Relaxed point defects in NaCuS2 (P21/c)

Each is one defect in a periodic cell, named by the atoms that it adds and removes. Nearby atoms may have rearranged, and its site needn't be the most stable one. Unless it was free, the lattice is the bulk crystal's, which may come from another functional.

P in place of one S atom (Cu16Na16PS31, charge +3), loosely relaxed in r2SCAN+rVV10:
64
Lattice="-10.1869 0 -0.1004 -5.0934 10.1693 -0.0502 2.3718 0 -12.1145" pbc="T T T"
Na -6.398 1.142 -11.497
Na -6.407 6.226 -11.496
Na -1.312 1.163 -11.443
Na -1.274 6.207 -11.411
S -3.839 5.143 -10.4
S -8.911 5.151 -10.388
S -5.357 8.726 -10.371
S -3.833 0.06 -10.307
S -5.33 3.619 -10.294
S -0.216 3.602 -10.282
S -10.429 8.708 -10.286
S 1.27 0.044 -10.249
Cu -2.08 4.341 -9.215
Cu -7.165 4.435 -9.15
Cu -9.62 6.91 -9.165
Cu -4.549 6.933 -9.205
Cu -12.311 9.414 -9.176
Cu -7.163 9.45 -9.193
Cu -4.55 1.869 -9.1
Cu 0.494 1.826 -9.046
P -6.425 1.104 -8.238
S -11.479 6.12 -8.111
S -7.845 2.585 -8
S -6.335 6.187 -8.004
S -1.296 1.073 -7.934
S -2.784 2.616 -7.905
S -2.806 7.621 -7.894
S -7.871 7.688 -7.938
Na -10.444 3.731 -6.902
Na -10.411 8.736 -6.889
Na -5.292 3.772 -6.824
Na -5.35 8.75 -6.826
Na -7.554 6.507 -5.385
Na -7.62 1.384 -5.333
Na -2.473 1.387 -5.331
Na -2.464 6.478 -5.332
S -10.115 2.485 -4.365
S -10.119 7.562 -4.362
S -5.044 2.472 -4.329
S -6.552 4 -4.266
S -5.016 7.569 -4.299
S -11.621 9.103 -4.298
S -1.447 4.008 -4.216
S -6.531 9.096 -4.237
Cu -13.448 8.335 -3.182
Cu -5.729 0.72 -3.068
Cu -8.376 3.25 -3.12
Cu -3.275 3.245 -3.097
Cu -10.83 5.798 -3.119
Cu -5.734 5.796 -3.084
Cu -8.368 8.33 -3.13
Cu -0.634 0.722 -3.023
S -12.666 6.55 -1.993
S -7.569 6.544 -1.956
S -14.165 10.105 -1.961
S -7.562 1.467 -1.941
S -2.471 1.462 -1.897
S -9.08 5.018 -1.907
S -3.984 5.016 -1.873
S -9.079 10.108 -1.917
Na -11.616 3.955 -0.882
Na -11.621 9.044 -0.864
Na -6.519 3.961 -0.844
Na -6.518 9.018 -0.844

P in place of one S atom (Cu16Na16PS31, atomic moments summing to 0.7 μB), loosely relaxed in r2SCAN+rVV10:
64
Lattice="-10.1869 0 -0.1004 -5.0934 10.1693 -0.0502 2.3718 0 -12.1145" pbc="T T T"
Na -6.566 0.802 -11.727
Na -1.252 1.161 -11.455
Na -1.314 6.262 -11.382
Na -6.274 6.014 -11.322
S -3.699 5.355 -10.6
S -9 5.129 -10.364
S -10.36 8.76 -10.391
S -5.402 8.781 -10.354
S -3.699 0.11 -10.307
S 1.208 0.126 -10.295
S -6.082 2.866 -10.175
S -0.292 3.557 -10.164
Cu -4.468 6.983 -9.281
Cu -12.239 9.548 -9.322
Cu -4.242 2.01 -9.159
Cu -2.298 4.278 -9.231
Cu -9.65 6.944 -9.184
Cu -7.142 9.502 -9.055
Cu -7.319 4.435 -9.017
Cu 0.472 1.802 -8.905
P -6.427 1.419 -8.628
S -11.525 6.23 -8.095
S -6.285 6.161 -8.095
S -7.873 7.671 -7.942
S -2.768 7.821 -7.936
S -1.27 1.052 -7.73
S -2.763 2.687 -7.723
S -7.947 2.494 -7.636
Na -10.372 8.803 -7.014
Na -10.487 3.806 -6.924
Na -5.292 8.688 -6.876
Na -5.336 3.745 -6.821
Na -7.489 6.483 -5.432
Na -2.383 6.515 -5.396
Na -2.464 1.408 -5.218
Na -7.668 1.373 -5.14
S -10.037 7.517 -4.4
S -11.547 9.076 -4.425
S -10.103 2.537 -4.339
S -5.019 2.491 -4.325
S -4.975 7.498 -4.338
S -6.486 9.063 -4.315
S -6.545 4.023 -4.225
S -1.434 4.057 -4.191
Cu -13.374 8.287 -3.295
Cu -8.309 8.316 -3.173
Cu -5.688 0.684 -3.127
Cu -0.625 0.703 -3.089
Cu -8.361 3.275 -3.052
Cu -3.266 3.281 -3.081
Cu -10.792 5.823 -3.084
Cu -5.718 5.791 -3.035
S -14.142 10.034 -2.12
S -7.529 1.423 -1.978
S -12.619 6.588 -1.971
S -9.045 10.085 -1.951
S -2.437 1.472 -1.921
S -7.541 6.571 -1.923
S -9.062 5.028 -1.822
S -3.948 5.028 -1.836
Na -11.535 9.045 -0.867
Na -11.658 3.967 -0.808
Na -6.561 8.974 -0.808
Na -6.503 3.924 -0.715

P in place of one S atom (Cu32Na32PS63, charge -1), relaxed in r2SCAN+rVV10:
128
Lattice="10.1869 -10.1693 0.1004 -10.1869 -10.1693 -0.1004 -7.8151 0 -12.215" pbc="T T T"
Na -11.465 -14.148 -11.495
Na -11.481 -9.066 -11.484
Na -6.363 -14.158 -11.439
Na -1.276 -14.152 -11.402
Na -6.37 -9.064 -11.448
Na -1.27 -9.076 -11.392
Na -6.367 -3.972 -11.443
Na -6.388 -19.231 -11.345
S -13.994 -10.114 -10.471
S -8.92 -15.183 -10.44
S -3.799 -15.153 -10.376
S -10.442 -11.647 -10.394
S -8.906 -10.111 -10.423
S -3.827 -10.108 -10.364
S -10.443 -6.565 -10.396
S -5.354 -6.571 -10.355
S -8.909 -5.031 -10.415
S -3.821 -5.032 -10.362
S -5.355 -1.509 -10.356
S -5.316 -16.722 -10.313
S -0.31 -11.676 -10.313
S -5.359 -11.643 -10.345
S 1.26 -10.159 -10.307
S -0.275 -6.56 -10.32
Cu -7.181 -15.937 -9.204
Cu -9.65 -13.431 -9.197
Cu -12.265 -10.899 -9.236
Cu -7.171 -10.886 -9.183
Cu -9.638 -8.348 -9.203
Cu -7.164 -5.814 -9.188
Cu -4.579 -18.54 -9.113
Cu -2.072 -15.966 -9.141
Cu -4.554 -13.415 -9.137
Cu 0.53 -13.435 -9.1
Cu -2.093 -10.895 -9.123
Cu 3.018 -10.875 -9.058
Cu 0.505 -8.352 -9.13
Cu -4.56 -8.344 -9.145
Cu -2.075 -5.806 -9.132
Cu -4.554 -3.263 -9.137
S -6.371 -14.178 -7.988
S -7.911 -12.644 -7.961
S -11.444 -9.114 -8.043
S -6.369 -9.108 -7.984
S -7.902 -7.573 -7.965
S -6.363 -4.044 -7.982
S -2.79 -17.741 -7.938
S -1.28 -14.191 -7.926
S -2.816 -12.654 -7.89
S 2.283 -12.679 -7.881
S -1.291 -9.106 -7.948
P 3.791 -9.104 -7.917
S -2.822 -7.565 -7.912
S 2.24 -7.53 -7.883
S -1.272 -4.028 -7.937
S -2.811 -2.49 -7.905
Na -5.403 -16.761 -6.915
Na -10.451 -11.61 -6.93
Na -5.358 -11.61 -6.878
Na -0.2 -6.551 -6.853
Na -10.456 -6.526 -6.931
Na -5.356 -6.522 -6.874
Na -5.391 -1.342 -6.874
Na -0.232 -11.595 -6.846
Na -2.495 -18.9 -5.378
Na -7.553 -13.823 -5.397
Na -7.555 -8.731 -5.392
Na -2.463 -13.819 -5.34
Na 2.645 -13.793 -5.307
Na -2.454 -8.73 -5.349
Na 2.64 -8.739 -5.348
Na -2.464 -3.648 -5.345
S -10.099 -12.763 -4.354
S -10.1 -7.683 -4.357
S -4.998 -17.843 -4.283
S -6.535 -16.314 -4.285
S -5.014 -12.755 -4.303
S 0.088 -12.761 -4.256
S -11.636 -11.229 -4.333
S -6.549 -11.222 -4.276
S -5.011 -7.685 -4.299
S 0.088 -7.686 -4.254
S -6.544 -6.147 -4.278
S -5.009 -2.598 -4.298
S -1.446 -16.318 -4.229
S -1.445 -11.224 -4.236
S 3.643 -11.234 -4.154
S -1.444 -6.15 -4.244
Cu -3.258 -17.073 -3.06
Cu -5.744 -14.527 -3.091
Cu -8.361 -11.984 -3.114
Cu -3.264 -11.979 -3.082
Cu -10.839 -9.446 -3.138
Cu -5.753 -9.443 -3.07
Cu -8.357 -6.911 -3.119
Cu -3.26 -6.906 -3.082
Cu -5.747 -4.366 -3.082
Cu -3.262 -1.82 -3.072
Cu -0.65 -14.529 -3.041
Cu 1.825 -11.992 -3.011
Cu -0.651 -9.444 -3.031
Cu 4.442 -9.441 -2.983
Cu 1.836 -6.91 -3.034
Cu -0.648 -4.366 -3.046
S -2.462 -18.859 -1.87
S -3.997 -15.298 -1.855
S -7.562 -13.776 -1.928
S -2.466 -13.764 -1.884
S -9.1 -10.219 -1.889
S -4 -10.221 -1.851
S -7.567 -8.686 -1.904
S -2.467 -8.684 -1.874
S -3.997 -5.144 -1.86
S -2.462 -3.609 -1.883
S 1.09 -15.312 -1.808
S 2.623 -13.779 -1.82
S 1.089 -10.224 -1.799
S 6.188 -10.223 -1.754
S 2.624 -8.689 -1.824
S 1.093 -5.145 -1.812
Na -1.443 -16.36 -0.768
Na -6.562 -11.273 -0.793
Na -1.448 -11.274 -0.769
Na -6.557 -6.196 -0.792
Na -1.445 -6.189 -0.769
Na -1.445 -1.106 -0.759
Na 3.649 -11.276 -0.719
Na 3.647 -6.19 -0.723

P in place of one S atom (Cu32Na32PS63, charge +1), relaxed in r2SCAN+rVV10:
128
Lattice="10.1869 -10.1693 0.1004 -10.1869 -10.1693 -0.1004 -7.8151 0 -12.215" pbc="T T T"
Na -11.464 -14.152 -11.489
Na -11.465 -9.07 -11.489
Na -6.367 -19.238 -11.435
Na -6.371 -14.134 -11.448
Na -1.273 -14.15 -11.402
Na -6.372 -9.062 -11.447
Na -1.285 -9.062 -11.399
Na -6.363 -3.983 -11.439
S -8.912 -15.201 -10.402
S -3.821 -15.194 -10.371
S -10.437 -11.657 -10.366
S -14.013 -10.122 -10.411
S -8.906 -10.122 -10.412
S -3.82 -10.117 -10.354
S -10.434 -6.576 -10.391
S -8.904 -5.043 -10.416
S -5.323 -16.744 -10.255
S -5.348 -11.653 -10.332
S -0.272 -11.667 -10.287
S -5.342 -6.58 -10.337
S -3.814 -5.041 -10.349
S -5.369 -1.494 -10.255
S 1.265 -10.15 -10.244
S -0.245 -6.583 -10.248
Cu -2.058 -15.971 -9.154
Cu -9.643 -13.439 -9.169
Cu -12.256 -10.901 -9.21
Cu -7.163 -10.892 -9.175
Cu -9.635 -8.355 -9.19
Cu -7.164 -5.836 -9.189
Cu -7.163 -15.918 -9.14
Cu 0.529 -13.461 -9.097
Cu -4.547 -13.433 -9.141
Cu -2.082 -10.905 -9.127
Cu -4.559 -8.359 -9.124
Cu -2.073 -5.82 -9.114
Cu -4.55 -3.29 -9.106
Cu -4.55 -18.527 -9.037
Cu 2.983 -10.923 -8.969
Cu 0.479 -8.375 -9.031
S -6.356 -14.169 -7.96
S -11.45 -9.101 -8.038
S -6.37 -9.117 -7.97
P 3.775 -9.085 -8.017
S -7.901 -7.584 -7.951
S -6.371 -4.066 -7.976
S -2.771 -17.73 -7.912
S -1.283 -14.202 -7.932
S -7.898 -12.651 -7.949
S -2.805 -12.669 -7.899
S -1.309 -9.131 -7.895
S -2.819 -7.58 -7.893
S 2.302 -7.587 -7.893
S -1.271 -4.034 -7.922
S -2.798 -2.5 -7.9
S 2.269 -12.731 -7.834
Na -5.31 -16.646 -6.868
Na -10.435 -11.603 -6.914
Na -5.347 -11.597 -6.859
Na -10.427 -6.513 -6.909
Na -5.338 -1.455 -6.87
Na -0.263 -11.617 -6.819
Na -5.364 -6.552 -6.841
Na -0.264 -6.513 -6.82
Na -7.556 -13.81 -5.378
Na -7.558 -8.743 -5.377
Na -2.457 -18.912 -5.34
Na -2.463 -13.821 -5.327
Na 2.632 -13.837 -5.266
Na -2.48 -8.739 -5.312
Na -2.46 -3.654 -5.33
Na 2.583 -8.763 -5.248
S -5.019 -17.864 -4.312
S -6.544 -16.334 -4.284
S -10.098 -12.767 -4.343
S -5.01 -12.771 -4.294
S -11.629 -11.234 -4.321
S -6.54 -11.236 -4.26
S -10.1 -7.688 -4.339
S -5.013 -7.695 -4.279
S -6.542 -6.16 -4.259
S -5.014 -2.598 -4.296
S -1.441 -16.323 -4.223
S 0.08 -12.774 -4.246
S -1.451 -11.241 -4.217
S 3.643 -11.235 -4.182
S 0.087 -7.688 -4.248
S -1.445 -6.161 -4.218
Cu -3.264 -17.08 -3.089
Cu -5.742 -14.54 -3.085
Cu -8.357 -11.993 -3.107
Cu -3.267 -12 -3.056
Cu -10.836 -9.451 -3.119
Cu -5.746 -9.458 -3.054
Cu -8.359 -6.914 -3.104
Cu -3.264 -6.915 -3.06
Cu -5.74 -4.371 -3.075
Cu -3.263 -1.827 -3.077
Cu -0.648 -14.538 -3.014
Cu 1.826 -11.998 -3.025
Cu -0.649 -9.458 -3.03
Cu 4.443 -9.457 -2.982
Cu 1.828 -6.908 -3.021
Cu -0.647 -4.367 -3.031
S -2.476 -18.863 -1.878
S -4.002 -15.328 -1.854
S -7.556 -13.783 -1.922
S -2.473 -13.788 -1.867
S -9.095 -10.234 -1.883
S -7.564 -8.698 -1.905
S -2.465 -8.698 -1.869
S -2.466 -3.608 -1.879
S 1.102 -15.315 -1.783
S 2.629 -13.775 -1.829
S -3.998 -10.235 -1.832
S 1.1 -10.231 -1.803
S 6.187 -10.236 -1.752
S 2.629 -8.693 -1.831
S -3.995 -5.146 -1.844
S 1.097 -5.147 -1.798
Na -1.449 -16.369 -0.76
Na -6.55 -11.297 -0.773
Na -1.448 -11.28 -0.764
Na -6.54 -6.201 -0.809
Na -1.445 -6.197 -0.769
Na -1.446 -1.109 -0.76
Na 3.647 -11.28 -0.713
Na 3.646 -6.194 -0.712
